Relaxed surfaces of Eu2SF2 (P-3m1)

Miller indices refer to the conventional cell with roughly a = 4.1 Å, c = 6.9 Å. A slab's termination, or an adsorbate's site, needn't be the most stable one. Unless it was free, the lattice is the bulk crystal's, which may come from another functional.

A (01-13) slab (12 Eu, 12 F and 6 S atoms, net moment 84 μB), relaxed in r2SCAN:
30
Lattice="4.1088 0 0 -2.0544 12.6732 0 0 0 26.8795" pbc="T T F"
F 0 3.459 7.809
Eu 2.054 2.037 8.018
S 0 0.072 8.601
Eu 0 10.809 9.501
F 2.054 9.489 9.611
F 2.054 6.295 9.652
Eu 0 4.964 9.781
S 2.054 3.003 10.643
Eu 0 1.063 11.413
Eu 2.054 7.934 11.545
F 0 9.391 11.544
F 0 12.25 11.462
S 0 6.019 12.506
Eu 2.054 4.113 13.329
F 0 2.607 13.41
F 2.054 12.379 13.47
Eu 0 10.874 13.55
S 2.054 8.968 14.374
F 2.054 5.595 15.335
Eu 0 7.053 15.334
F 2.054 2.737 15.417
Eu 0 1.25 15.466
S 0 11.983 16.237
Eu 2.054 10.022 17.098
F 0 8.692 17.228
F 0 5.497 17.269
Eu 2.054 4.177 17.378
S 0 2.241 18.278
Eu 2.054 0.276 18.861
F 2.054 11.527 19.07
